Relaxed structures: Pnma Ni2Si(001) on P4/mbm Nb3Si2(111)

6 cells of Ni2Si(001) on 2 of Nb3Si2(111), with [010] along [01-1]; the film is strained by +3.6% and −0.7% in the plane and −0.9% along its normal. The learned potential PET-MAD placed the film on the substrate, for up to three pairs of terminations. DFT then relaxed up to 6 Å on each side of the interface, with the rest of the substrate held and the rest of the film rigid, and the same atoms of each slab alone.

The interface (60 Nb, 96 Ni and 88 Si atoms), relaxed in r2SCAN+rVV10:
244
Lattice="7.5754 0 0 -3.2294 14.8026 0 0 0 40.96" pbc="T T F"
Si 1.17 0.606 6.817
Si 2.639 2.435 6.823
Si -0.445 8.008 6.817
Si 1.024 9.836 6.823
Nb 0.12 2.951 7.426
Si 5.614 4.63 7.417
Nb -1.495 10.352 7.426
Si 3.999 12.031 7.417
Nb 4.874 2.226 8.212
Nb 0.231 5.867 8.21
Nb 3.259 9.628 8.212
Nb -1.383 13.268 8.21
Nb 3.072 4.527 8.292
Nb 5.179 7.138 8.288
Nb 1.458 11.928 8.292
Nb 3.564 14.539 8.288
Si 2.526 7.118 8.582
Si 0.911 14.519 8.582
Nb 2.152 1.315 9.246
Nb 0.537 8.717 9.246
Si 7.088 1.895 9.655
Si 1.025 3.772 9.654
Si 5.474 9.297 9.655
Si -0.59 11.173 9.654
Nb 6.012 4.314 10.083
Nb 4.397 11.715 10.083
Si 3.974 5.95 10.304
Si 2.36 13.351 10.304
Nb 5.063 1.049 11.024
Nb 3.253 3.485 11.014
Nb 1.42 5.931 11.025
Nb -1.346 7.18 11.015
Nb 3.448 8.451 11.024
Nb 1.639 10.887 11.014
Nb -0.194 13.332 11.025
Nb -2.961 14.582 11.015
Si 2.495 1.041 11.747
Si 0.88 8.442 11.747
Nb 0.472 2.67 12.011
Nb -1.143 10.071 12.011
Si 5.451 3.209 12.435
Si -0.607 5.092 12.435
Si 3.837 10.61 12.435
Si -2.222 12.493 12.435
Nb 4.379 5.625 12.876
Nb 2.764 13.026 12.876
Si 2.373 7.24 13.152
Si 0.758 14.642 13.152
Nb 6.21 1.1 13.844
Nb 3.446 2.371 13.844
Nb 1.615 4.801 13.844
Nb -0.216 7.23 13.844
Nb 4.595 8.501 13.844
Nb 1.831 9.772 13.844
Nb 0 12.202 13.844
Nb -1.831 14.632 13.844
Si 0.856 2.361 14.535
Si -0.758 9.762 14.535
Nb 6.426 3.976 14.811
Nb 4.811 11.377 14.811
Si 2.232 11.914 15.243
Si 3.724 13.798 15.239
Si 3.83 4.515 15.26
Si 5.363 6.39 15.263
Nb 1.134 14.344 15.643
Nb 2.766 6.907 15.718
Si 0.747 8.531 15.916
Si 2.351 1.163 15.955
Nb 7.321 1.164 16.627
Nb 3.008 9.78 16.636
Nb 0.208 11.056 16.592
Nb 4.568 2.424 16.701
Nb 1.824 3.696 16.692
Nb 0.036 6.091 16.723
Nb -1.851 8.542 16.651
Nb -1.655 13.536 16.664
Si -0.764 3.658 17.409
Si -2.329 11.102 17.359
Nb 4.819 5.281 17.59
Nb 3.195 12.685 17.588
Si 0.556 13.174 17.924
Si 5.328 0.324 18.027
Si 3.783 7.678 18.175
Si 2.293 5.788 18.333
Nb 1.119 8.256 18.338
Nb 2.719 0.804 18.446
Si -0.871 9.819 18.824
Si 0.677 2.434 18.917
Nb 1.361 11.018 19.323
Nb 4.16 9.953 19.378
Nb 4.348 14.781 19.416
Nb 5.691 2.464 19.549
Nb 0.147 5.022 19.477
Nb -1.442 12.514 19.532
Nb 2.889 3.414 19.666
Nb -1.622 7.504 19.838
Si 4.766 5.102 20.111
Nb 1.395 13.89 20.119
Si 3.491 12.403 20.208
Nb 2.576 7.86 20.549
Ni 2.19 0.215 21.042
Ni -0.922 10.265 21.032
Ni 2.462 5.35 21.193
Ni 6.074 0.423 21.48
Si 4.048 1.528 21.502
Ni 2.636 10.394 21.45
Si 0.413 1.624 21.569
Ni 6.234 5.369 21.68
Si 0.53 6.567 21.703
Si 0.76 11.732 21.732
Si 4.782 11.3 21.825
Ni -2.939 13.638 21.948
Ni 0.513 3.849 22.029
Ni 4.265 3.803 22.044
Si 4.386 6.721 21.986
Ni 4.636 9.022 22.004
Ni 0.764 8.848 22.076
Ni 0.825 13.934 22.421
Ni 2.279 2.184 22.823
Ni 6.016 2.196 22.959
Ni -1.216 7.46 22.966
Ni -1.071 12.18 22.968
Ni 2.726 12.251 22.988
Ni 2.361 6.94 23.114
Si 2.387 4.452 23.321
Si -1.115 9.66 23.309
Si -1.126 14.466 23.33
Si 2.649 9.216 23.361
Si 6.175 4.268 23.525
Si 2.796 14.384 23.506
Ni 0.305 0.866 23.948
Ni 0.866 10.731 23.913
Ni 0.375 5.706 23.973
Ni 4.417 5.706 24.009
Ni 4.456 10.691 24.026
Ni 4.101 0.891 24.068
Ni 4.439 8.211 24.546
Ni 0.502 3.297 24.599
Ni 4.204 3.301 24.597
Ni 0.65 8.242 24.583
Ni 4.633 13.196 24.572
Ni 0.816 13.155 24.692
Si 2.322 2.054 25.205
Si -1.266 7 25.224
Si -1.085 11.906 25.243
Si 6.107 2.101 25.254
Si 2.534 7.062 25.334
Si 2.706 11.927 25.256
Ni 2.391 4.77 25.573
Ni -1.205 9.638 25.585
Ni 2.585 9.643 25.601
Ni -1.039 14.604 25.599
Ni 6.192 4.736 25.676
Ni 2.774 14.635 25.671
Ni 0.432 1.519 26.449
Ni 0.612 6.446 26.446
Ni 4.204 1.527 26.479
Ni 4.417 6.446 26.456
Ni 0.794 11.353 26.459
Ni 4.596 11.383 26.455
Si 0.496 4.144 26.785
Si 4.284 4.144 26.785
Si 0.682 9.078 26.785
Si 4.47 9.078 26.785
Si -2.919 14.012 26.785
Si 0.868 14.012 26.785
Ni 2.373 2.954 27.471
Ni 6.161 2.954 27.471
Ni -1.229 7.888 27.471
Ni 2.559 7.888 27.471
Ni -1.042 12.822 27.471
Ni 2.745 12.822 27.471
Ni 2.281 0.485 28.046
Ni 6.068 0.485 28.046
Ni 2.467 5.42 28.046
Ni 6.255 5.42 28.046
Ni -1.135 10.354 28.046
Ni 2.653 10.354 28.046
Si 0.403 1.674 28.732
Si 4.191 1.674 28.732
Si 0.589 6.608 28.732
Si 4.377 6.608 28.732
Si 0.775 11.542 28.732
Si 4.563 11.542 28.732
Ni 0.519 3.993 29.065
Ni 4.307 3.993 29.065
Ni 0.705 8.927 29.065
Ni 4.493 8.927 29.065
Ni -2.896 13.862 29.065
Ni 0.891 13.862 29.065
Ni 2.299 2.287 29.902
Ni 6.087 2.287 29.902
Ni -1.302 7.221 29.902
Ni 2.485 7.221 29.902
Ni -1.116 12.156 29.902
Ni 2.671 12.156 29.902
Si 2.414 4.582 30.27
Si 6.202 4.582 30.27
Si -1.187 9.517 30.27
Si 2.601 9.517 30.27
Si -1.001 14.451 30.27
Si 2.787 14.451 30.27
Ni 0.357 0.865 30.93
Ni 4.144 0.865 30.93
Ni 0.543 5.8 30.93
Ni 4.331 5.8 30.93
Ni 0.729 10.734 30.93
Ni 4.517 10.734 30.93
Ni 0.44 3.339 31.453
Ni 4.227 3.339 31.453
Ni 0.626 8.274 31.453
Ni 4.413 8.274 31.453
Ni 0.812 13.208 31.453
Ni 4.599 13.208 31.453
Si 2.309 2.094 32.154
Si 6.096 2.094 32.154
Si -1.293 7.029 32.154
Si 2.495 7.029 32.154
Si -1.107 11.963 32.154
Si 2.681 11.963 32.154
Ni 2.404 4.804 32.572
Ni 6.191 4.804 32.572
Ni -1.198 9.738 32.572
Ni 2.59 9.738 32.572
Ni -1.012 14.672 32.572
Ni 2.776 14.672 32.572
Ni 0.408 1.484 33.355
Ni 4.195 1.484 33.355
Ni 0.594 6.418 33.355
Ni 4.381 6.418 33.355
Ni 0.78 11.352 33.355
Ni 4.567 11.352 33.355
Si 0.488 4.067 33.705
Si 4.276 4.067 33.705
Si 0.675 9.001 33.705
Si 4.462 9.001 33.705
Si -2.927 13.935 33.705
Si 0.861 13.935 33.705
Ni 2.365 2.932 34.201
Ni 6.152 2.932 34.201
Ni -1.237 7.867 34.201
Ni 2.551 7.867 34.201
Ni -1.051 12.801 34.201
Ni 2.737 12.801 34.201

The strained slab of Pnma Ni2Si(001) alone (96 Ni and 48 Si atoms), relaxed in r2SCAN+rVV10:
144
Lattice="7.5754 0 0 -3.2294 14.8026 0 0 0 25.92" pbc="T T F"
Ni 2.236 0.424 6.518
Ni 6.023 0.423 6.518
Ni 2.424 5.363 6.527
Ni 6.207 5.362 6.529
Ni -1.181 10.297 6.519
Ni 2.608 10.297 6.52
Si 0.358 1.574 6.986
Si 4.146 1.576 6.986
Si 0.545 6.515 6.986
Si 4.333 6.521 6.987
Si 0.73 11.449 6.985
Si 4.518 11.45 6.985
Ni 0.476 3.894 7.37
Ni 4.264 3.893 7.37
Ni 0.663 8.833 7.37
Ni 4.451 8.835 7.37
Ni -2.938 13.766 7.371
Ni 0.849 13.764 7.371
Ni 2.28 2.282 8.163
Ni 6.068 2.28 8.163
Ni -1.321 7.224 8.166
Ni 2.465 7.222 8.166
Ni -1.136 12.154 8.165
Ni 2.652 12.154 8.165
Si 2.386 4.509 8.559
Si 6.174 4.507 8.56
Si 2.572 9.45 8.557
Si -1.215 9.451 8.556
Si -1.029 14.383 8.557
Si 2.759 14.383 8.556
Ni 0.331 0.829 9.255
Ni 4.118 0.829 9.254
Ni 0.516 5.764 9.252
Ni 4.305 5.764 9.25
Ni 0.703 10.699 9.253
Ni 4.49 10.699 9.253
Ni 0.432 3.285 9.805
Ni 4.22 3.285 9.805
Ni 0.617 8.22 9.803
Ni 4.405 8.219 9.803
Ni 0.803 13.153 9.804
Ni 4.592 13.154 9.804
Si 2.307 2.05 10.449
Si 6.095 2.05 10.45
Si -1.295 6.985 10.449
Si 2.493 6.985 10.449
Si -1.109 11.918 10.45
Si 2.679 11.919 10.45
Ni 2.379 4.713 10.808
Ni 6.167 4.713 10.808
Ni -1.223 9.646 10.808
Ni 2.565 9.646 10.808
Ni -1.037 14.58 10.808
Ni 2.751 14.58 10.808
Ni 0.413 1.498 11.674
Ni 4.201 1.498 11.674
Ni 0.599 6.432 11.673
Ni 4.386 6.432 11.673
Ni 0.785 11.366 11.674
Ni 4.573 11.366 11.674
Si 0.482 4.13 11.985
Si 4.269 4.13 11.985
Si 0.668 9.064 11.985
Si 4.455 9.064 11.985
Si -2.934 13.998 11.985
Si 0.854 13.998 11.985
Ni 2.358 2.94 12.671
Ni 6.146 2.94 12.671
Ni -1.243 7.874 12.671
Ni 2.545 7.874 12.671
Ni -1.057 12.808 12.671
Ni 2.731 12.808 12.671
Ni 2.266 0.471 13.245
Ni 6.054 0.471 13.245
Ni 2.452 5.405 13.245
Ni 6.24 5.405 13.245
Ni -1.149 10.34 13.245
Ni 2.638 10.34 13.245
Si 0.388 1.66 13.931
Si 4.176 1.66 13.931
Si 0.574 6.594 13.931
Si 4.362 6.594 13.931
Si 0.761 11.528 13.931
Si 4.548 11.528 13.931
Ni 0.504 3.979 14.265
Ni 4.292 3.979 14.265
Ni 0.691 8.913 14.265
Ni 4.478 8.913 14.265
Ni -2.911 13.848 14.265
Ni 0.877 13.848 14.265
Ni 2.285 2.273 15.101
Ni 6.072 2.273 15.101
Ni -1.317 7.207 15.101
Ni 2.471 7.207 15.101
Ni -1.131 12.142 15.101
Ni 2.657 12.142 15.101
Si 2.4 4.568 15.47
Si 6.187 4.568 15.47
Si -1.202 9.503 15.47
Si 2.586 9.503 15.47
Si -1.016 14.437 15.47
Si 2.772 14.437 15.47
Ni 0.342 0.851 16.13
Ni 4.13 0.851 16.13
Ni 0.528 5.785 16.13
Ni 4.316 5.785 16.13
Ni 0.714 10.72 16.13
Ni 4.502 10.72 16.13
Ni 0.425 3.325 16.652
Ni 4.213 3.325 16.652
Ni 0.611 8.259 16.652
Ni 4.399 8.259 16.652
Ni 0.797 13.194 16.652
Ni 4.585 13.194 16.652
Si 2.294 2.08 17.354
Si 6.082 2.08 17.354
Si -1.308 7.014 17.354
Si 2.48 7.014 17.354
Si -1.122 11.949 17.354
Si 2.666 11.949 17.354
Ni 2.389 4.79 17.771
Ni 6.176 4.79 17.771
Ni -1.213 9.724 17.771
Ni 2.575 9.724 17.771
Ni -1.027 14.658 17.771
Ni 2.761 14.658 17.771
Ni 0.393 1.469 18.555
Ni 4.181 1.469 18.555
Ni 0.579 6.404 18.555
Ni 4.367 6.404 18.555
Ni 0.765 11.338 18.555
Ni 4.553 11.338 18.555
Si 0.474 4.053 18.904
Si 4.261 4.053 18.904
Si 0.66 8.987 18.904
Si 4.448 8.987 18.904
Si -2.942 13.921 18.904
Si 0.846 13.921 18.904
Ni 2.35 2.918 19.4
Ni 6.138 2.918 19.4
Ni -1.252 7.852 19.4
Ni 2.536 7.852 19.4
Ni -1.066 12.787 19.4
Ni 2.722 12.787 19.4

The interface (60 Nb, 96 Ni and 88 Si atoms), relaxed in r2SCAN+rVV10:
244
Lattice="7.5754 0 0 -3.2294 14.8026 0 0 0 40.32" pbc="T T F"
Nb 3.72 0.053 6.558
Nb 2.106 7.454 6.558
Si 1.162 0.592 6.691
Si 2.646 2.441 6.695
Si -0.453 7.993 6.691
Si 1.031 9.842 6.695
Si 5.621 4.623 7.348
Si 4.006 12.025 7.348
Nb 0.099 2.967 7.352
Nb -1.516 10.368 7.352
Nb 4.854 2.162 8.11
Nb 0.288 5.899 8.109
Nb 3.239 9.564 8.11
Nb -1.327 13.301 8.109
Nb 3.08 4.559 8.22
Nb 5.145 7.121 8.219
Nb 1.466 11.96 8.22
Nb 3.53 14.523 8.219
Si 2.535 7.109 8.912
Si 0.921 14.51 8.912
Nb 2.11 1.347 9.172
Nb 0.495 8.748 9.172
Si 7.086 1.897 9.582
Si 1.023 3.773 9.58
Si 5.471 9.298 9.582
Si -0.592 11.174 9.58
Nb 6.02 4.306 10.018
Nb 4.405 11.707 10.018
Si 4.027 5.907 10.285
Si 2.413 13.308 10.285
Nb 3.256 3.473 10.942
Nb -1.335 7.18 10.944
Nb 1.642 10.875 10.942
Nb -2.949 14.581 10.944
Nb 5.087 1.049 10.99
Nb 1.425 5.907 10.99
Nb 3.473 8.45 10.99
Nb -0.19 13.308 10.99
Si 2.489 1.046 11.69
Si 0.874 8.447 11.69
Nb 0.465 2.676 11.947
Nb -1.149 10.077 11.947
Si 5.451 3.209 12.388
Si -0.607 5.092 12.388
Si 3.837 10.61 12.388
Si -2.222 12.493 12.388
Nb 4.379 5.625 12.829
Nb 2.764 13.026 12.829
Si 2.373 7.24 13.105
Si 0.758 14.642 13.105
Nb 6.21 1.1 13.797
Nb 3.446 2.371 13.797
Nb 1.615 4.801 13.797
Nb -0.216 7.23 13.797
Nb 4.595 8.501 13.797
Nb 1.831 9.772 13.797
Nb 0 12.202 13.797
Nb -1.831 14.632 13.797
Si 0.856 2.361 14.488
Si -0.758 9.762 14.488
Nb 4.808 11.39 14.748
Nb 6.413 3.975 14.758
Si 3.827 4.494 15.193
Si 5.357 6.385 15.185
Si 2.222 11.92 15.197
Si 3.736 13.799 15.196
Nb 2.773 6.918 15.659
Nb 1.144 14.348 15.65
Si 2.353 1.158 15.913
Si 0.744 8.546 15.888
Nb 7.311 1.135 16.599
Nb 1.814 3.694 16.609
Nb 0.021 6.116 16.639
Nb -1.854 8.531 16.574
Nb 2.967 9.785 16.617
Nb 0.21 11.122 16.589
Nb -1.583 13.526 16.621
Nb 4.568 2.39 16.69
Si -0.765 3.624 17.304
Si -2.361 11.104 17.261
Nb 4.804 5.262 17.466
Nb 3.181 12.691 17.519
Si 3.769 7.672 18.101
Si 0.599 13.243 18.116
Si 5.331 0.299 18.198
Si 2.276 5.832 18.154
Nb 2.727 0.9 18.411
Nb 1.096 8.275 18.369
Si -0.922 9.817 18.675
Si 0.691 2.442 18.906
Nb 0.136 5.038 19.227
Nb 4.08 9.937 19.228
Nb -3.065 14.749 19.206
Nb 1.251 11.019 19.396
Nb 5.734 2.549 19.518
Nb -1.479 12.347 19.47
Nb 2.834 3.644 19.552
Nb -1.533 7.43 19.648
Si 4.776 5.237 19.92
Si 3.365 12.438 20.078
Ni 2.739 7.219 20.171
Ni 2.443 14.714 20.642
Ni -1.234 9.928 20.867
Ni -0.991 14.733 20.872
Si 0.645 8.499 21.141
Si 0.673 13.302 21.052
Ni 2.482 9.738 21.214
Si 0.514 3.504 21.323
Ni 6.323 4.803 21.387
Si 4.402 8.56 21.483
Ni 4.039 1.403 21.583
Si -2.904 13.7 21.586
Ni 0.25 1.245 21.693
Si 4.326 3.637 21.664
Ni 0.612 6.322 21.688
Ni 4.443 11.281 21.744
Ni 4.391 6.297 21.868
Ni 0.639 11.202 21.874
Ni 2.575 12.985 22.398
Ni 2.332 3.106 22.521
Ni -1.188 8.165 22.556
Ni -1.097 12.829 22.597
Ni 6.147 2.769 22.664
Ni 2.484 7.766 22.684
Si 5.904 0.589 22.859
Si 2.423 5.529 22.876
Si 2.18 0.857 22.966
Si -1.256 10.614 23.042
Si 2.574 10.856 23.13
Si -1.285 6.029 23.165
Ni 0.75 14.332 23.509
Ni 0.441 4.483 23.552
Ni 0.758 9.417 23.614
Ni 4.362 9.438 23.628
Ni 4.407 4.542 23.699
Ni -2.941 14.382 23.716
Ni 0.451 2.039 24.201
Ni 4.124 2.024 24.154
Ni 0.574 6.964 24.23
Ni 4.512 11.909 24.226
Ni 4.402 7.002 24.273
Ni 0.737 11.912 24.268
Si 2.307 3.293 24.85
Si 2.644 13.189 24.804
Si 6.102 3.231 24.888
Si -1.283 8.221 24.869
Si 2.497 8.21 24.9
Si -1.133 13.155 24.879
Ni 2.248 0.613 25.228
Ni 6.005 0.674 25.176
Ni 2.424 5.571 25.194
Ni 6.222 5.509 25.298
Ni -1.186 10.478 25.257
Ni 2.596 10.471 25.29
Ni 0.431 3.834 26.069
Ni 4.192 3.828 26.082
Ni 0.596 8.766 26.088
Ni 4.405 8.782 26.096
Ni 0.79 13.718 26.065
Ni 4.538 13.696 26.09
Si 0.346 1.204 26.407
Si 4.133 1.204 26.407
Si 0.532 6.138 26.407
Si 4.32 6.138 26.407
Si 0.718 11.072 26.407
Si 4.506 11.072 26.407
Ni 2.257 2.394 27.094
Ni 6.044 2.394 27.094
Ni -1.345 7.328 27.094
Ni 2.443 7.328 27.094
Ni -1.159 12.262 27.094
Ni 2.629 12.262 27.094
Ni 2.349 4.862 27.668
Ni 6.137 4.862 27.668
Ni -1.253 9.797 27.668
Ni 2.535 9.797 27.668
Ni -1.066 14.731 27.668
Ni 2.721 14.731 27.668
Si 0.439 3.674 28.354
Si 4.227 3.674 28.354
Si 0.625 8.608 28.354
Si 4.413 8.608 28.354
Si 0.811 13.543 28.354
Si 4.599 13.543 28.354
Ni 0.323 1.355 28.688
Ni 4.111 1.355 28.688
Ni 0.509 6.289 28.688
Ni 4.297 6.289 28.688
Ni 0.695 11.223 28.688
Ni 4.483 11.223 28.688
Ni 2.33 3.061 29.524
Ni 6.118 3.061 29.524
Ni -1.271 7.995 29.524
Ni 2.517 7.995 29.524
Ni -1.085 12.929 29.524
Ni 2.703 12.929 29.524
Si 2.215 0.765 29.893
Si 6.003 0.765 29.893
Si 2.401 5.7 29.893
Si 6.189 5.7 29.893
Si -1.2 10.634 29.893
Si 2.588 10.634 29.893
Ni 0.485 4.482 30.553
Ni 4.273 4.482 30.553
Ni 0.671 9.417 30.553
Ni 4.459 9.417 30.553
Ni -2.93 14.351 30.553
Ni 0.857 14.351 30.553
Ni 0.402 2.009 31.076
Ni 4.19 2.009 31.076
Ni 0.588 6.943 31.076
Ni 4.376 6.943 31.076
Ni 0.775 11.877 31.076
Ni 4.562 11.877 31.076
Si 2.321 3.253 31.777
Si 6.109 3.253 31.777
Si -1.28 8.188 31.777
Si 2.507 8.188 31.777
Si -1.094 13.122 31.777
Si 2.693 13.122 31.777
Ni 2.226 0.544 32.194
Ni 6.014 0.544 32.194
Ni 2.412 5.478 32.194
Ni 6.2 5.478 32.194
Ni -1.189 10.412 32.194
Ni 2.598 10.412 32.194
Ni 0.434 3.864 32.978
Ni 4.222 3.864 32.978
Ni 0.621 8.799 32.978
Ni 4.408 8.799 32.978
Ni -2.981 13.733 32.978
Ni 0.807 13.733 32.978
Si 0.353 1.281 33.328
Si 4.141 1.281 33.328
Si 0.54 6.215 33.328
Si 4.327 6.215 33.328
Si 0.726 11.149 33.328
Si 4.513 11.149 33.328
Ni 2.265 2.416 33.824
Ni 6.053 2.416 33.824
Ni -1.337 7.35 33.824
Ni 2.451 7.35 33.824
Ni -1.151 12.284 33.824
Ni 2.637 12.284 33.824

The interface (60 Nb, 96 Ni and 88 Si atoms), relaxed in r2SCAN+rVV10:
244
Lattice="7.5754 0 0 -3.2294 14.8026 0 0 0 40.32" pbc="T T F"
Si 1.17 0.606 6.563
Si 2.639 2.435 6.57
Si -0.445 8.008 6.563
Si 1.024 9.836 6.57
Nb 0.12 2.951 7.172
Si 5.614 4.63 7.163
Nb -1.495 10.352 7.172
Si 3.999 12.031 7.163
Nb 4.874 2.226 7.958
Nb 3.072 4.527 8.039
Nb 0.231 5.867 7.956
Nb 5.179 7.138 8.035
Nb 3.259 9.628 7.958
Nb 1.458 11.928 8.039
Nb -1.383 13.268 7.956
Nb 3.564 14.539 8.035
Si 2.526 7.118 8.329
Si 0.911 14.519 8.329
Nb 2.152 1.315 8.992
Nb 0.537 8.717 8.992
Si 7.088 1.895 9.402
Si 1.025 3.772 9.4
Si 5.474 9.297 9.402
Si -0.59 11.173 9.4
Nb 6.012 4.314 9.83
Nb 4.397 11.715 9.83
Si 3.974 5.95 10.05
Si 2.36 13.351 10.05
Nb 5.063 1.049 10.77
Nb 3.253 3.485 10.761
Nb 1.42 5.931 10.771
Nb -1.346 7.18 10.762
Nb 3.448 8.451 10.77
Nb 1.639 10.887 10.761
Nb -0.194 13.332 10.771
Nb -2.961 14.582 10.762
Si 2.495 1.041 11.493
Si 0.88 8.442 11.493
Nb 0.472 2.67 11.758
Nb -1.143 10.071 11.758
Si 5.451 3.209 12.182
Si -0.607 5.092 12.182
Si 3.837 10.61 12.182
Si -2.222 12.493 12.182
Nb 4.379 5.625 12.623
Nb 2.764 13.026 12.623
Si 2.373 7.24 12.899
Si 0.758 14.642 12.899
Nb 6.21 1.1 13.59
Nb 3.446 2.371 13.59
Nb 1.615 4.801 13.59
Nb -0.216 7.23 13.59
Nb 4.595 8.501 13.59
Nb 1.831 9.772 13.59
Nb 0 12.202 13.59
Nb -1.831 14.632 13.59
Si 0.856 2.361 14.282
Si -0.758 9.762 14.282
Nb 6.426 3.976 14.557
Nb 4.811 11.377 14.557
Si 3.835 4.501 15.01
Si 5.34 6.379 14.995
Si 2.225 11.935 14.996
Si 3.732 13.808 15.006
Nb 2.756 6.929 15.392
Nb 1.138 14.355 15.439
Si 2.35 1.154 15.733
Si 0.748 8.546 15.699
Nb -0.241 1.154 16.418
Nb 1.806 3.668 16.408
Nb -0.024 6.099 16.404
Nb -1.835 8.544 16.359
Nb 2.962 9.816 16.386
Nb 0.203 11.102 16.364
Nb -1.627 13.52 16.436
Nb 4.587 2.413 16.47
Si -2.372 11.085 17.084
Si -0.746 3.635 17.172
Nb 4.805 5.278 17.382
Nb 3.197 12.717 17.366
Si 2.214 5.829 17.716
Si 3.767 7.702 17.738
Si 0.584 13.234 17.817
Si 5.315 0.314 17.878
Nb 1.111 8.23 18.216
Nb 2.759 0.886 18.269
Si -0.903 9.821 18.492
Si 0.739 2.445 18.848
Nb 0.214 5.13 19.128
Nb 4.032 9.852 19.081
Nb 1.353 11.047 19.079
Nb 2.937 3.756 19.197
Nb -1.421 12.357 19.222
Nb 4.317 14.701 19.153
Nb 5.727 2.42 19.348
Nb -1.611 7.434 19.365
Si 5.324 4.962 19.935
Nb 3.067 6.7 19.94
Si 3.508 12.204 19.984
Nb 1.528 13.909 20.181
Ni -0.964 14.563 20.497
Ni 1.863 9.051 20.651
Ni -0.613 9.736 20.711
Si 3.8 1.562 21.004
Ni 0.506 3.452 21.002
Si 0.653 7.214 21.047
Ni 4.55 8.815 21.229
Si 0.511 1.254 21.27
Ni 4.093 3.822 21.313
Si -2.304 11.13 21.443
Si 0.686 11.596 21.449
Ni 4.601 13.477 21.381
Ni 1.949 5.337 21.684
Ni -0.795 5.571 21.688
Si 4.766 6.593 21.722
Ni 5.972 0.68 21.868
Ni 2.977 10.721 21.91
Ni 6.158 3.214 22.502
Ni -0.844 12.958 22.539
Ni 2.308 0.774 22.557
Ni 2.733 7.826 22.563
Ni -1.129 8.024 22.552
Ni 2.317 3.127 22.716
Ni 2.627 13.029 22.756
Si 0.823 9.243 22.852
Si 0.498 4.337 23.244
Si 0.923 14.366 23.189
Si 4.3 4.374 23.425
Si 4.548 9.335 23.378
Si -2.939 14.266 23.424
Ni 0.323 1.815 23.527
Ni 4.328 1.883 23.479
Ni 0.691 6.691 23.523
Ni 0.875 11.425 23.634
Ni 4.694 11.696 23.554
Ni 4.499 6.648 23.831
Ni 2.4 5.038 24.444
Ni 6.263 4.997 24.446
Ni 2.568 9.72 24.363
Ni -1.055 9.843 24.373
Ni 6.009 0.183 24.46
Ni -0.992 14.525 24.583
Si 2.343 2.087 24.767
Si 6.123 2.449 24.784
Si -1.138 7.295 24.8
Si 2.53 7.276 24.816
Si 2.763 11.984 24.824
Si -0.999 12.13 24.797
Ni 1.006 13.347 25.415
Ni 0.534 3.522 25.45
Ni 4.176 3.488 25.507
Ni 0.69 8.458 25.486
Ni 4.492 8.454 25.518
Ni 4.556 13.332 25.518
Ni 0.415 1.033 26.006
Ni 4.17 1.032 26.022
Ni 0.591 5.991 26.044
Ni 4.585 10.882 26.007
Ni 4.381 5.948 26.106
Ni 0.78 10.892 26.064
Si 2.467 4.773 26.733
Si 6.255 4.773 26.733
Si -1.134 9.707 26.733
Si 2.653 9.707 26.733
Si -0.948 14.641 26.733
Si 2.839 14.641 26.733
Ni 2.351 2.454 27.07
Ni 6.139 2.454 27.07
Ni -1.251 7.388 27.07
Ni 2.537 7.388 27.07
Ni -1.065 12.323 27.07
Ni 2.723 12.323 27.07
Ni 0.567 4.128 27.92
Ni 4.355 4.128 27.92
Ni 0.753 9.062 27.92
Ni 4.541 9.062 27.92
Ni -2.848 13.996 27.92
Ni 0.939 13.996 27.92
Si 0.452 1.81 28.255
Si 4.239 1.81 28.255
Si 0.638 6.744 28.255
Si 4.425 6.744 28.255
Si 0.824 11.678 28.255
Si 4.612 11.678 28.255
Ni 2.328 0.62 28.941
Ni 6.116 0.62 28.941
Ni 2.514 5.554 28.941
Ni 6.302 5.554 28.941
Ni -1.087 10.488 28.941
Ni 2.701 10.488 28.941
Ni 2.42 3.087 29.475
Ni 6.207 3.087 29.475
Ni -1.182 8.022 29.475
Ni 2.606 8.022 29.475
Ni -0.996 12.956 29.475
Ni 2.792 12.956 29.475
Si 0.537 4.253 30.221
Si 4.325 4.253 30.221
Si 0.723 9.187 30.221
Si 4.511 9.187 30.221
Si -2.878 14.121 30.221
Si 0.909 14.121 30.221
Ni 0.47 1.659 30.514
Ni 4.258 1.659 30.514
Ni 0.656 6.593 30.514
Ni 4.444 6.593 30.514
Ni 0.843 11.527 30.514
Ni 4.63 11.527 30.514
Ni 2.435 4.873 31.343
Ni 6.223 4.873 31.343
Ni -1.167 9.807 31.343
Ni 2.621 9.807 31.343
Ni -0.981 14.741 31.343
Ni 2.807 14.741 31.343
Si 2.363 2.291 31.654
Si 6.151 2.291 31.654
Si -1.238 7.225 31.654
Si 2.55 7.225 31.654
Si -1.052 12.159 31.654
Si 2.736 12.159 31.654
Ni 0.479 3.487 32.536
Ni 4.266 3.487 32.536
Ni 0.665 8.421 32.536
Ni 4.453 8.421 32.536
Ni 0.851 13.356 32.536
Ni 4.639 13.356 32.536
Ni 0.392 0.975 32.903
Ni 4.179 0.975 32.903
Ni 0.578 5.909 32.903
Ni 4.365 5.909 32.903
Ni 0.764 10.844 32.903
Ni 4.551 10.844 32.903
Si 2.44 4.71 33.616
Si 6.228 4.71 33.616
Si -1.161 9.644 33.616
Si 2.627 9.644 33.616
Si -0.975 14.578 33.616
Si 2.813 14.578 33.616
Ni 2.319 2.337 33.81
Ni 6.107 2.337 33.81
Ni -1.282 7.271 33.81
Ni 2.505 7.271 33.81
Ni -1.096 12.205 33.81
Ni 2.692 12.205 33.81
